Relaxed surfaces of Na3W2O7 (Cmc21)

Miller indices refer to the conventional cell with roughly a = 19.6 Å, b = 5.5 Å, c = 5.5 Å. A slab's termination, or an adsorbate's site, needn't be the most stable one. Unless it was free, the lattice is the bulk crystal's, which may come from another functional.

A (100) slab (12 Na, 28 O and 8 W atoms), relaxed in PBEsol with the first 20 atoms held:
48
Lattice="5.4549 0 0 0 5.4599 0 0 0 32.1145" pbc="T T F"
O 5.403 1.426 12.835
O 0.052 4.155 12.835
W 4.102 0.009 13.132
W 1.353 2.739 13.132
O 2.675 1.322 13.272
O 2.78 4.052 13.272
O 4.389 0.025 14.933
Na 4.119 2.702 14.926
O 1.066 2.755 14.933
Na 1.336 5.432 14.926
O 1.661 0.025 17.182
Na 1.392 2.702 17.188
O 3.794 2.755 17.182
Na 4.063 5.432 17.188
O 5.403 1.322 18.843
O 0.052 4.052 18.843
W 1.375 0.009 18.982
W 4.08 2.739 18.982
O 2.675 1.426 19.279
O 2.779 4.155 19.279
O 4.379 0.052 7.407
O 1.076 2.782 7.407
Na 4.17 2.643 7.48
Na 1.285 5.373 7.48
O 2.627 1.266 9.067
O 2.828 3.996 9.067
W 1.355 2.724 9.203
W 4.1 5.453 9.203
O 5.365 1.458 9.495
O 0.09 4.188 9.495
Na 1.362 0.048 11.184
O 1.65 2.724 11.17
Na 4.093 2.778 11.184
O 3.805 5.454 11.17
Na 4.09 0.048 20.931
O 4.377 2.724 20.944
Na 1.365 2.778 20.931
O 1.077 5.454 20.944
O 2.637 1.458 22.62
O 2.818 4.188 22.62
W 4.083 2.724 22.912
W 1.372 5.453 22.912
O 5.354 1.266 23.048
O 0.101 3.996 23.048
Na 1.442 2.643 24.635
Na 4.012 5.373 24.635
O 1.652 0.052 24.707
O 3.803 2.782 24.707
